Relaxed crystal structures

Cu2MgSiS4 (I-42m), relaxed in r2SCAN:
{"group": "I-42m", "cell": {"a": 5.391, "c": 10.229}, "sites": [["Si", "2a", 0, 0, 0], ["Mg", "2b", 0, 0, 0.5], ["Cu", "4d", 0, 0.5, 0.25], ["S", "8i", 0.2249, 0.2249, 0.1258]]}
